Relaxed structures from a DFT study of B on Si's site at the coherent twin boundary on (111) in Si (Fd-3m)

They can include metastable forms, forms that only their symmetry keeps from distorting, and reference structures, such as a clean host or a free molecule. Many lattices were held, and may come from another functional. Learned potentials proposed many of the starting structures, and made any amorphous part.

A periodic cell with the fault and a point defect at one site (1 B and 287 Si atoms), relaxed in r2SCAN:
288
Lattice="11.54 -6.6626 0 0 13.3252 0 0 0 37.7229" pbc="T T T"
Si 9.615 -3.333 -0.001
Si 3.846 -0.001 -0.001
Si 7.692 -0.001 -0.004
Si 1.923 3.33 -0.001
Si 5.765 3.328 0.004
Si 9.616 3.33 -0.001
Si -0.001 6.666 0.004
Si 3.846 6.661 -0.004
Si 7.692 6.662 -0.001
Si 1.922 9.992 -0.001
Si 5.773 9.99 0.004
Si -0.001 13.324 2.349
Si 9.617 -3.334 2.355
Si 3.844 -0.002 2.355
Si 7.692 -0.001 2.352
Si 11.539 0.009 2.363
Si 1.921 3.329 2.355
Si 5.76 3.325 2.363
Si 9.616 3.332 2.355
Si 3.846 6.661 2.352
Si 7.694 6.661 2.355
Si 1.922 9.994 2.355
Si 5.778 9.987 2.363
Si 5.77 -1.113 3.14
Si 9.616 -1.11 3.14
Si -0.001 2.218 3.14
Si 7.691 2.22 3.14
Si 5.768 5.55 3.14
Si 1.921 5.552 3.14
Si 9.617 5.552 3.141
Si 3.847 8.882 3.14
Si 1.921 12.214 3.14
Si 3.834 2.213 3.16
Si -0.001 8.895 3.16
Si 7.704 8.876 3.16
Si 7.719 -4.458 5.523
Si 1.911 -1.105 5.494
Si 5.769 -1.114 5.494
Si 9.618 -1.11 5.494
Si -0.001 2.207 5.494
Si 3.819 2.205 5.523
Si 7.69 2.222 5.494
Si 5.77 5.548 5.494
Si 1.92 5.553 5.494
Si 9.627 5.558 5.494
Si -0.001 8.914 5.523
Si 3.848 8.884 5.494
Si 9.644 -5.569 6.34
Si 7.695 -2.226 6.277
Si 1.894 1.094 6.34
Si 5.764 1.109 6.277
Si 9.618 1.115 6.278
Si -0.001 4.433 6.275
Si 3.843 4.437 6.277
Si 7.7 4.445 6.275
Si 1.92 7.777 6.278
Si 5.775 7.772 6.278
Si -0.001 11.136 6.34
Si 3.838 11.108 6.275
Si 3.842 -2.218 8.627
Si 7.721 -2.245 8.627
Si 5.735 1.099 8.627
Si 9.624 1.147 8.627
Si 0 4.437 8.627
Si 3.818 4.417 8.627
Si 7.697 4.444 8.627
Si 1.916 7.81 8.627
Si 5.804 7.761 8.627
Si 9.838 -5.68 8.705
Si 1.702 0.983 8.705
Si 0 11.361 8.706
Si 9.646 -3.4 9.396
Si 5.773 -3.333 9.403
B 0 0.001 9.406
Si 3.773 0.009 9.396
Si 7.693 0 9.402
Si 1.894 3.263 9.396
Si 5.766 3.329 9.403
Si 9.661 3.391 9.396
Si 0 6.667 9.403
Si 3.846 6.663 9.402
Si 7.767 6.672 9.396
Si 1.878 10.054 9.396
Si 0 0.001 11.504
Si 5.769 -3.33 11.773
Si 9.621 -3.341 11.766
Si 3.836 0.003 11.765
Si 7.694 0.001 11.771
Si 1.92 3.321 11.766
Si 5.771 3.333 11.773
Si 9.625 3.341 11.765
Si 0 6.662 11.773
Si 3.847 6.664 11.771
Si 7.705 6.666 11.766
Si 1.916 10.004 11.766
Si 9.665 -5.579 12.511
Si 1.876 1.084 12.511
Si 0 11.161 12.512
Si 3.843 -2.218 12.558
Si 7.699 -2.223 12.556
Si 5.765 1.108 12.556
Si 9.617 1.118 12.556
Si 0 4.438 12.558
Si 3.842 4.44 12.556
Si 7.698 4.445 12.558
Si 1.923 7.78 12.556
Si 5.775 7.771 12.557
Si 9.635 -5.561 14.873
Si 3.846 -2.218 14.909
Si 7.696 -2.221 14.907
Si 1.907 1.102 14.873
Si 5.768 1.111 14.907
Si 9.618 1.115 14.907
Si 0.001 4.441 14.909
Si 3.845 4.442 14.907
Si 7.695 4.444 14.909
Si 1.924 7.777 14.907
Si 5.773 7.773 14.907
Si 0.001 11.126 14.873
Si 7.709 -4.449 15.676
Si 1.92 -1.106 15.69
Si 5.771 -1.111 15.695
Si 9.619 -1.108 15.695
Si 0.001 2.217 15.69
Si 3.833 2.214 15.676
Si 7.692 2.223 15.695
Si 1.923 5.555 15.695
Si 5.77 5.552 15.695
Si 9.621 5.556 15.69
Si 0.001 8.902 15.676
Si 3.849 8.885 15.695
Si 7.701 -4.444 18.036
Si 1.923 -1.108 18.045
Si 5.771 -1.109 18.049
Si 9.618 -1.108 18.049
Si 0.001 2.221 18.045
Si 3.841 2.219 18.036
Si 7.693 2.222 18.049
Si 1.924 5.555 18.049
Si 5.77 5.553 18.049
Si 9.619 5.555 18.045
Si 0.001 8.893 18.036
Si 3.848 8.885 18.049
Si 5.776 -3.333 18.83
Si 9.619 -3.331 18.833
Si 0.001 0.002 18.836
Si 3.846 0.001 18.833
Si 7.694 0.002 18.837
Si 1.923 3.332 18.833
Si 5.766 3.33 18.83
Si 9.618 3.334 18.833
Si 0.001 6.67 18.83
Si 3.848 6.664 18.837
Si 7.695 6.664 18.833
Si 1.924 9.997 18.833
Si 5.773 -3.332 21.188
Si 9.617 -3.33 21.19
Si 0.001 0.001 21.192
Si 3.847 0.001 21.19
Si 7.694 0.001 21.193
Si 1.924 3.332 21.19
Si 5.768 3.331 21.188
Si 9.618 3.333 21.19
Si 0.001 6.667 21.188
Si 3.847 6.664 21.193
Si 7.694 6.664 21.19
Si 1.924 9.996 21.19
Si 9.617 -5.551 21.979
Si 3.849 -2.22 21.975
Si 7.695 -2.22 21.979
Si 1.924 1.112 21.979
Si 5.77 1.111 21.979
Si 9.617 1.113 21.979
Si 0.001 4.445 21.975
Si 3.847 4.443 21.979
Si 7.693 4.442 21.976
Si 1.924 7.775 21.979
Si 5.771 7.774 21.979
Si 0.001 11.106 21.979
Si 9.617 -5.551 24.335
Si 3.848 -2.221 24.333
Si 7.694 -2.22 24.335
Si 1.924 1.111 24.335
Si 5.77 1.111 24.335
Si 9.617 1.112 24.335
Si 0 4.443 24.333
Si 3.847 4.442 24.335
Si 7.693 4.442 24.333
Si 1.923 7.774 24.335
Si 5.771 7.774 24.335
Si 0 11.105 24.335
Si 7.694 -4.441 25.123
Si 1.924 -1.11 25.122
Si 5.77 -1.11 25.122
Si 9.617 -1.109 25.122
Si 0 2.222 25.122
Si 3.847 2.222 25.123
Si 7.693 2.222 25.122
Si 1.924 5.553 25.122
Si 5.77 5.553 25.122
Si 9.616 5.553 25.122
Si 0 8.884 25.123
Si 3.847 8.884 25.122
Si 7.693 -4.442 27.477
Si 1.923 -1.11 27.477
Si 5.77 -1.11 27.477
Si 9.617 -1.11 27.477
Si 0 2.221 27.477
Si 3.846 2.221 27.477
Si 7.693 2.221 27.477
Si 1.923 5.552 27.477
Si 5.77 5.552 27.477
Si 9.616 5.552 27.477
Si 0 8.884 27.477
Si 3.847 8.884 27.477
Si 5.77 -3.331 28.268
Si 9.617 -3.331 28.268
Si 0 0 28.269
Si 3.847 0 28.268
Si 7.693 0 28.268
Si 1.923 3.332 28.268
Si 5.77 3.331 28.268
Si 9.616 3.332 28.268
Si 0 6.663 28.268
Si 3.847 6.663 28.268
Si 7.693 6.663 28.268
Si 1.923 9.994 28.268
Si 5.769 -3.332 30.643
Si 9.616 -3.332 30.643
Si -0.001 0 30.645
Si 3.846 -0.001 30.643
Si 7.693 0 30.644
Si 1.923 3.331 30.643
Si 5.77 3.331 30.643
Si 9.616 3.331 30.643
Si 0 6.662 30.643
Si 3.846 6.662 30.643
Si 7.693 6.662 30.643
Si 1.923 9.994 30.643
Si 7.693 -4.442 31.434
Si 1.923 -1.111 31.436
Si 5.769 -1.111 31.435
Si 9.616 -1.111 31.435
Si 0 2.221 31.436
Si 3.846 2.22 31.434
Si 7.693 2.221 31.435
Si 1.923 5.552 31.435
Si 5.77 5.552 31.435
Si 9.616 5.551 31.436
Si 0 8.883 31.434
Si 3.846 8.883 31.435
Si 5.769 -1.112 33.79
Si 9.616 -1.112 33.79
Si -0.001 2.221 33.791
Si 3.846 2.22 33.788
Si 7.692 2.22 33.79
Si 1.922 5.551 33.79
Si 5.769 5.551 33.79
Si 9.615 5.551 33.791
Si -0.001 8.882 33.788
Si 3.846 8.883 33.79
Si 7.692 8.883 33.788
Si 1.923 12.213 33.791
Si 7.692 -2.222 34.577
Si 1.923 1.11 34.576
Si 5.769 1.11 34.576
Si 9.616 1.109 34.577
Si -0.001 4.442 34.58
Si 3.846 4.44 34.577
Si 7.691 4.44 34.58
Si 1.922 7.772 34.577
Si 5.769 7.772 34.577
Si 9.615 7.772 34.577
Si -0.001 11.103 34.577
Si 3.847 11.103 34.58
Si 7.693 -2.223 36.933
Si 1.923 1.109 36.932
Si 5.768 1.109 36.933
Si 9.616 1.11 36.933
Si -0.001 4.443 36.938
Si 3.845 4.44 36.933
Si 7.69 4.439 36.938
Si 1.922 7.772 36.933
Si 5.769 7.772 36.933
Si 9.615 7.772 36.932
Si -0.001 11.103 36.932
Si 3.848 11.102 36.938
Si -0.001 13.324 37.718

A periodic cell with the fault and a point defect at one site (1 B and 287 Si atoms), relaxed in r2SCAN:
288
Lattice="11.54 -6.6626 0 0 13.3252 0 0 0 37.7229" pbc="T T T"
Si 5.771 -3.33 -0.002
Si 9.623 -3.334 0.011
Si 0.002 0.002 0.001
Si 3.845 0.002 0.001
Si 7.694 0.001 -0.002
Si 1.924 3.33 0.001
Si 5.764 3.328 0.012
Si 9.617 3.332 -0.002
Si 0.001 6.664 -0.002
Si 3.847 6.664 -0.002
Si 7.694 6.663 -0.002
Si 1.924 10.002 0.011
Si 5.771 -3.33 2.352
Si 9.631 -3.339 2.372
Si 0.005 0.003 2.357
Si 3.842 0.003 2.357
Si 7.693 -0.001 2.353
Si 1.924 3.326 2.357
Si 5.756 3.323 2.372
Si 9.616 3.333 2.352
Si 0.001 6.664 2.352
Si 3.846 6.664 2.352
Si 7.694 6.662 2.352
Si 1.924 10.011 2.372
Si 7.695 -4.442 3.14
Si 5.767 -1.108 3.138
Si 9.618 -1.111 3.14
Si 7.692 2.221 3.14
Si 1.924 5.549 3.138
Si 5.769 5.552 3.14
Si 9.62 5.554 3.138
Si 0 8.886 3.14
Si 3.847 8.886 3.139
Si 1.923 -1.09 3.175
Si 0.018 2.211 3.175
Si 3.829 2.211 3.175
Si 7.697 -4.443 5.493
Si 1.923 -1.053 5.54
Si 5.761 -1.105 5.491
Si 9.619 -1.113 5.493
Si 0.049 2.192 5.54
Si 3.797 2.193 5.54
Si 7.689 2.219 5.493
Si 1.923 5.542 5.491
Si 5.767 5.55 5.493
Si 9.625 5.557 5.491
Si 0 8.887 5.493
Si 3.846 8.887 5.493
Si 9.627 -5.544 6.277
Si 7.688 -2.218 6.268
Si 11.538 -2.234 6.278
Si 5.759 1.118 6.278
Si 9.616 1.11 6.275
Si 3.848 4.429 6.278
Si 7.699 4.445 6.268
Si 1.923 7.767 6.268
Si 5.77 7.773 6.274
Si 0.012 11.109 6.278
Si 3.834 11.11 6.277
Si 1.923 1.111 6.541
Si 9.69 -5.564 8.626
Si 3.82 -2.153 8.625
Si 7.689 -2.22 8.618
B 1.923 1.11 8.615
Si 5.696 1.098 8.626
Si 9.616 1.11 8.625
Si 0.046 4.384 8.626
Si 3.799 4.383 8.626
Si 7.696 4.443 8.618
Si 1.923 7.769 8.618
Si 5.769 7.772 8.625
Si 0.026 11.173 8.626
Si 0.221 0.127 9.316
Si 3.625 0.126 9.316
Si 1.922 3.076 9.316
Si 5.743 -3.306 9.398
Si 9.62 -3.334 9.39
Si 7.657 0.009 9.398
Si 5.765 3.328 9.39
Si 9.642 3.357 9.398
Si 0.009 6.627 9.398
Si 3.837 6.626 9.398
Si 7.729 6.672 9.398
Si 1.923 9.998 9.39
Si 0.031 0.017 11.705
Si 3.815 0.017 11.705
Si 1.922 3.294 11.705
Si 5.763 -3.327 11.768
Si 9.616 -3.332 11.761
Si 7.684 0.002 11.768
Si 5.769 3.331 11.761
Si 9.623 3.337 11.768
Si 0.001 6.653 11.768
Si 3.844 6.653 11.768
Si 7.701 6.664 11.768
Si 1.922 9.993 11.761
Si 9.639 -5.559 12.537
Si 3.84 -2.199 12.537
Si 5.747 1.104 12.537
Si 0.015 4.424 12.537
Si 3.83 4.424 12.537
Si 0.006 11.126 12.537
Si 7.692 -2.222 12.555
Si 1.923 1.11 12.579
Si 9.616 1.11 12.552
Si 7.693 4.441 12.555
Si 1.922 7.772 12.555
Si 5.769 7.772 12.552
Si 9.624 -5.555 14.894
Si 3.844 -2.213 14.894
Si 7.693 -2.222 14.906
Si 1.923 1.11 14.922
Si 5.761 1.107 14.895
Si 9.616 1.11 14.904
Si 0.005 4.435 14.895
Si 3.84 4.435 14.895
Si 7.693 4.441 14.906
Si 1.923 7.772 14.906
Si 5.769 7.772 14.904
Si 0.002 11.112 14.895
Si 1.923 -1.111 15.699
Si 5.768 -1.11 15.69
Si 9.621 -1.114 15.686
Si -0.001 2.22 15.699
Si 3.846 2.22 15.699
Si 7.688 2.217 15.686
Si 1.923 5.55 15.69
Si 5.764 5.548 15.686
Si 9.618 5.552 15.69
Si -0.001 8.889 15.686
Si 3.846 8.889 15.686
Si 7.698 8.879 15.686
Si 7.695 -4.443 18.044
Si 5.769 -1.111 18.047
Si 9.618 -1.112 18.044
Si 7.691 2.219 18.044
Si 1.923 5.551 18.047
Si 5.767 5.551 18.044
Si 9.617 5.552 18.047
Si 0 8.885 18.044
Si 3.846 8.885 18.044
Si 11.538 -4.441 18.053
Si 3.848 2.221 18.053
Si 1.923 12.212 18.052
Si 5.771 -3.332 18.832
Si 9.615 -3.331 18.837
Si -0.001 -0.001 18.837
Si 3.846 -0.001 18.837
Si 7.694 -0.002 18.832
Si 1.923 3.331 18.837
Si 5.771 3.331 18.838
Si 9.615 3.33 18.832
Si 0 6.663 18.832
Si 3.846 6.664 18.832
Si 7.692 6.661 18.832
Si 1.923 9.992 18.837
Si 5.77 -3.332 21.19
Si 9.615 -3.331 21.193
Si -0.001 0 21.193
Si 3.847 0 21.193
Si 7.694 0 21.19
Si 1.923 3.332 21.193
Si 5.771 3.332 21.194
Si 9.616 3.331 21.19
Si 0 6.663 21.19
Si 3.846 6.663 21.19
Si 7.693 6.662 21.19
Si 1.923 9.993 21.193
Si 9.616 -5.552 21.98
Si 3.847 -2.222 21.98
Si 7.692 -2.221 21.98
Si 1.923 1.11 21.98
Si 5.771 1.11 21.98
Si 9.616 1.11 21.979
Si -0.001 4.442 21.98
Si 3.847 4.443 21.98
Si 7.694 4.442 21.98
Si 1.923 7.772 21.98
Si 5.77 7.773 21.979
Si -0.001 11.104 21.98
Si 9.616 -5.552 24.336
Si 3.847 -2.221 24.336
Si 7.693 -2.22 24.337
Si 1.923 1.111 24.337
Si 5.771 1.111 24.336
Si 9.617 1.111 24.336
Si 0 4.442 24.336
Si 3.847 4.443 24.336
Si 7.694 4.442 24.337
Si 1.923 7.773 24.337
Si 5.77 7.773 24.336
Si 0 11.104 24.336
Si 7.693 -4.441 25.124
Si 1.923 -1.11 25.124
Si 5.77 -1.11 25.124
Si 9.616 -1.11 25.124
Si 0 2.221 25.124
Si 3.847 2.221 25.124
Si 7.694 2.221 25.124
Si 1.923 5.552 25.124
Si 5.77 5.553 25.124
Si 9.617 5.553 25.124
Si 0 8.883 25.124
Si 3.847 8.883 25.124
Si 7.693 -4.441 27.479
Si 1.924 -1.11 27.479
Si 5.77 -1.11 27.479
Si 9.617 -1.11 27.479
Si 0 2.222 27.478
Si 3.847 2.221 27.479
Si 7.694 2.221 27.479
Si 1.924 5.553 27.479
Si 5.77 5.553 27.479
Si 9.617 5.553 27.479
Si 0 8.884 27.479
Si 3.847 8.884 27.479
Si 5.77 -3.331 28.271
Si 9.617 -3.331 28.27
Si 0 0.001 28.27
Si 3.847 0 28.271
Si 7.694 0.001 28.271
Si 1.924 3.332 28.271
Si 5.77 3.332 28.27
Si 9.617 3.332 28.27
Si 0 6.663 28.271
Si 3.847 6.663 28.271
Si 7.694 6.663 28.27
Si 1.924 9.994 28.27
Si 5.771 -3.33 30.646
Si 9.617 -3.331 30.644
Si 0 0 30.646
Si 3.848 0 30.646
Si 7.694 0.001 30.646
Si 1.924 3.333 30.646
Si 5.77 3.332 30.644
Si 9.617 3.332 30.646
Si 0.001 6.664 30.646
Si 3.847 6.663 30.646
Si 7.694 6.663 30.646
Si 1.924 9.995 30.644
Si 7.694 -4.441 31.437
Si 1.924 -1.11 31.436
Si 5.771 -1.11 31.439
Si 9.617 -1.11 31.437
Si 0 2.222 31.436
Si 3.847 2.222 31.436
Si 7.693 2.222 31.437
Si 1.924 5.554 31.439
Si 5.77 5.553 31.437
Si 9.616 5.553 31.439
Si 0.001 8.885 31.437
Si 3.847 8.885 31.437
Si 7.695 -4.441 33.791
Si 1.924 -1.11 33.79
Si 5.772 -1.11 33.795
Si 9.618 -1.11 33.791
Si 0.001 2.222 33.79
Si 3.847 2.222 33.79
Si 7.693 2.221 33.791
Si 1.924 5.555 33.795
Si 5.77 5.553 33.791
Si 9.616 5.552 33.794
Si 0.001 8.885 33.791
Si 3.847 8.885 33.791
Si 9.618 -5.551 34.58
Si 3.847 -2.22 34.58
Si 7.697 -2.222 34.582
Si 1.924 1.111 34.577
Si 5.77 1.112 34.58
Si 9.617 1.111 34.577
Si 0.001 4.442 34.58
Si 3.847 4.442 34.58
Si 7.691 4.441 34.582
Si 1.924 7.777 34.582
Si 5.771 7.774 34.577
Si 0.001 11.106 34.58
Si 9.619 -5.551 36.936
Si 3.846 -2.219 36.936
Si 7.699 -2.223 36.94
Si 1.924 1.111 36.932
Si 5.769 1.111 36.936
Si 9.617 1.111 36.933
Si 0.001 4.441 36.936
Si 3.846 4.441 36.936
Si 7.689 4.44 36.94
Si 1.924 7.78 36.94
Si 5.77 7.774 36.933
Si 0.001 11.107 36.936

A periodic cell with the fault and a point defect at one site (1 B and 287 Si atoms), relaxed in r2SCAN:
288
Lattice="11.54 -6.6626 0 0 13.3252 0 0 0 37.7229" pbc="T T T"
Si 5.771 -3.331 0.001
Si 9.628 -3.338 0.021
Si 0.001 0 0.002
Si 3.845 0.001 0.002
Si 7.694 -0.002 0.001
Si 1.923 3.329 0.002
Si 5.758 3.325 0.021
Si 9.615 3.331 0.001
Si 0.001 6.664 0.001
Si 3.846 6.664 0.001
Si 7.693 6.661 0
Si 1.923 10.007 0.021
Si 5.772 -3.329 2.355
Si 9.643 -3.347 2.384
Si 0.011 0.006 2.356
Si 3.835 0.007 2.356
Si 7.693 -0.003 2.355
Si 1.923 3.318 2.356
Si 5.744 3.316 2.384
Si 9.615 3.333 2.355
Si 0.003 6.663 2.355
Si 3.844 6.663 2.355
Si 7.694 6.66 2.355
Si 1.923 10.025 2.384
Si 7.698 -4.442 3.138
Si 5.763 -1.106 3.137
Si 9.619 -1.115 3.138
Si 7.688 2.22 3.138
Si 1.923 5.544 3.137
Si 5.767 5.548 3.138
Si 9.624 5.556 3.137
Si 0.002 8.888 3.138
Si 3.844 8.888 3.138
Si 1.923 -1.078 3.202
Si 0.028 2.204 3.202
Si 3.819 2.205 3.202
Si 7.727 -4.453 5.489
Si 5.764 -1.107 5.492
Si 9.643 -1.135 5.489
Si 7.66 2.209 5.489
Si 1.923 5.545 5.492
Si 5.744 5.528 5.489
Si 9.623 5.555 5.492
Si 0.007 8.918 5.489
Si 3.839 8.918 5.489
Si 1.923 -0.856 5.572
Si 0.22 2.094 5.571
Si 3.627 2.094 5.571
Si 9.69 -5.541 6.254
Si 3.8 -2.163 6.253
Si 7.695 -2.222 6.259
B 1.923 1.111 6.268
Si 5.697 1.122 6.254
Si 9.617 1.11 6.261
Si 0.027 4.373 6.254
Si 3.82 4.373 6.254
Si 7.691 4.44 6.259
Si 1.923 7.776 6.259
Si 5.77 7.773 6.261
Si 0.046 11.162 6.254
Si 1.923 1.11 8.346
Si 3.849 -2.208 8.602
Si 7.698 -2.224 8.61
Si 5.76 1.102 8.602
Si 9.617 1.11 8.611
Si 0.012 4.437 8.603
Si 3.835 4.437 8.602
Si 7.689 4.439 8.61
Si 11.538 4.454 8.602
Si 1.923 7.778 8.61
Si 5.77 7.773 8.611
Si 9.626 7.764 8.602
Si 0.048 0.028 9.348
Si 3.799 0.027 9.348
Si 1.923 3.276 9.348
Si 5.768 -3.328 9.395
Si 9.624 -3.336 9.391
Si 7.689 0 9.395
Si 5.762 3.327 9.391
Si 9.619 3.335 9.395
Si 0.002 6.659 9.395
Si 3.845 6.659 9.395
Si 7.697 6.662 9.395
Si 1.923 10.003 9.391
Si 0.016 0.009 11.73
Si 3.83 0.009 11.73
Si 1.923 3.312 11.73
Si 5.768 -3.33 11.766
Si 9.617 -3.332 11.763
Si 7.691 0.001 11.766
Si 5.77 3.331 11.762
Si 9.619 3.333 11.766
Si 0 6.66 11.766
Si 3.846 6.66 11.766
Si 7.696 6.663 11.765
Si 1.923 9.994 11.762
Si 9.628 -5.556 12.544
Si 3.844 -2.21 12.544
Si 5.759 1.107 12.544
Si 0.008 4.433 12.544
Si 3.838 4.433 12.544
Si 0.003 11.115 12.544
Si 7.694 -2.221 12.556
Si 1.923 1.11 12.558
Si 9.617 1.11 12.556
Si 7.693 4.441 12.556
Si 1.923 7.773 12.556
Si 5.77 7.773 12.556
Si 9.621 -5.555 14.901
Si 3.846 -2.216 14.9
Si 7.694 -2.221 14.909
Si 1.923 1.11 14.909
Si 5.765 1.108 14.901
Si 9.617 1.11 14.909
Si 0.004 4.438 14.901
Si 3.843 4.439 14.901
Si 7.693 4.441 14.908
Si 1.923 7.773 14.908
Si 5.77 7.773 14.909
Si 0 11.109 14.901
Si 7.697 -4.444 15.692
Si 1.923 -1.11 15.695
Si 5.769 -1.11 15.694
Si 9.62 -1.113 15.692
Si 0.001 2.22 15.695
Si 3.846 2.22 15.695
Si 7.69 2.219 15.692
Si 5.767 5.55 15.691
Si 1.923 5.551 15.694
Si 9.617 5.552 15.694
Si 0 8.887 15.692
Si 3.847 8.887 15.691
Si 7.695 -4.443 18.049
Si 9.618 -1.112 18.049
Si 7.692 2.22 18.049
Si 5.768 5.551 18.049
Si 0 8.885 18.049
Si 3.847 8.885 18.049
Si 1.923 -1.111 18.051
Si 5.77 -1.111 18.05
Si 0 2.221 18.051
Si 3.847 2.221 18.051
Si 1.923 5.552 18.05
Si 9.617 5.552 18.05
Si 5.771 -3.332 18.837
Si 9.617 -3.332 18.839
Si 0 0 18.839
Si 3.846 0 18.838
Si 7.694 -0.001 18.837
Si 1.923 3.331 18.838
Si 5.77 3.331 18.839
Si 9.616 3.331 18.837
Si 0 6.663 18.837
Si 3.846 6.663 18.837
Si 7.692 6.661 18.837
Si 1.923 9.994 18.839
Si 5.77 -3.332 21.194
Si 9.616 -3.332 21.195
Si 0 0 21.195
Si 3.847 0 21.195
Si 7.694 -0.001 21.194
Si 1.923 3.331 21.195
Si 5.77 3.331 21.195
Si 9.616 3.331 21.194
Si 0 6.663 21.194
Si 3.847 6.663 21.194
Si 7.693 6.662 21.194
Si 1.923 9.993 21.195
Si 9.616 -5.553 21.982
Si 3.847 -2.221 21.982
Si 7.693 -2.221 21.983
Si 1.923 1.11 21.983
Si 5.77 1.11 21.982
Si 9.617 1.11 21.982
Si 0 4.442 21.982
Si 3.847 4.442 21.982
Si 7.693 4.441 21.983
Si 1.923 7.773 21.983
Si 5.77 7.773 21.982
Si 0 11.104 21.982
Si 9.616 -5.553 24.339
Si 3.847 -2.221 24.339
Si 7.693 -2.221 24.339
Si 1.923 1.11 24.339
Si 5.77 1.11 24.339
Si 9.617 1.11 24.339
Si 0 4.442 24.339
Si 3.847 4.442 24.339
Si 7.693 4.441 24.339
Si 1.923 7.773 24.339
Si 5.77 7.773 24.339
Si 0 11.104 24.339
Si 7.693 -4.442 25.127
Si 1.923 -1.111 25.127
Si 5.77 -1.111 25.127
Si 9.617 -1.111 25.127
Si 0 2.221 25.127
Si 3.847 2.221 25.127
Si 7.693 2.22 25.127
Si 1.923 5.552 25.127
Si 5.77 5.552 25.127
Si 9.617 5.552 25.127
Si 0 8.883 25.127
Si 3.847 8.883 25.127
Si 7.693 -4.442 27.481
Si 1.923 -1.111 27.482
Si 5.77 -1.111 27.481
Si 9.617 -1.111 27.481
Si 0 2.221 27.482
Si 3.846 2.22 27.482
Si 7.693 2.221 27.481
Si 1.923 5.552 27.481
Si 5.77 5.552 27.481
Si 9.617 5.552 27.481
Si 0 8.883 27.481
Si 3.847 8.883 27.481
Si 5.77 -3.331 28.273
Si 9.616 -3.332 28.272
Si 0 -0.001 28.274
Si 3.847 -0.001 28.274
Si 7.693 0 28.273
Si 1.923 3.331 28.274
Si 5.77 3.331 28.272
Si 9.617 3.331 28.273
Si 0 6.662 28.273
Si 3.846 6.662 28.273
Si 7.693 6.662 28.273
Si 1.923 9.993 28.273
Si 5.77 -3.331 30.648
Si 9.616 -3.331 30.647
Si 3.847 -0.001 30.649
Si 7.693 0 30.648
Si 1.923 3.332 30.649
Si 5.77 3.331 30.647
Si 9.617 3.331 30.648
Si 0 6.662 30.648
Si 3.846 6.662 30.648
Si 7.693 6.662 30.648
Si 1.923 9.993 30.647
Si -0.001 13.324 30.649
Si 7.693 -4.442 31.44
Si 1.923 -1.111 31.439
Si 5.771 -1.111 31.443
Si 9.616 -1.111 31.439
Si -0.001 2.221 31.439
Si 3.847 2.221 31.439
Si 7.693 2.221 31.44
Si 1.923 5.553 31.443
Si 5.77 5.552 31.44
Si 9.615 5.551 31.443
Si 0 8.883 31.44
Si 3.846 8.883 31.44
Si 7.694 -4.442 33.794
Si 1.923 -1.111 33.793
Si 5.772 -1.112 33.799
Si 9.617 -1.111 33.794
Si 0 2.221 33.793
Si 3.847 2.221 33.793
Si 7.693 2.22 33.794
Si 1.923 5.554 33.799
Si 5.77 5.551 33.794
Si 9.614 5.551 33.799
Si 0 8.884 33.794
Si 3.846 8.884 33.794
Si 9.617 -5.552 34.583
Si 3.846 -2.221 34.583
Si 7.697 -2.223 34.588
Si 1.923 1.11 34.579
Si 5.77 1.111 34.583
Si 9.617 1.11 34.58
Si -0.001 4.441 34.583
Si 3.847 4.441 34.583
Si 7.689 4.439 34.588
Si 1.923 7.777 34.588
Si 5.77 7.773 34.58
Si 0 11.104 34.583
Si 9.618 -5.553 36.939
Si 3.846 -2.219 36.939
Si 7.702 -2.226 36.947
Si 1.923 1.11 36.933
Si 5.768 1.11 36.939
Si 9.617 1.11 36.936
Si 0.002 4.44 36.939
Si 3.845 4.441 36.939
Si 7.684 4.436 36.947
Si 1.923 7.783 36.947
Si 5.77 7.773 36.936
Si 0 11.106 36.939
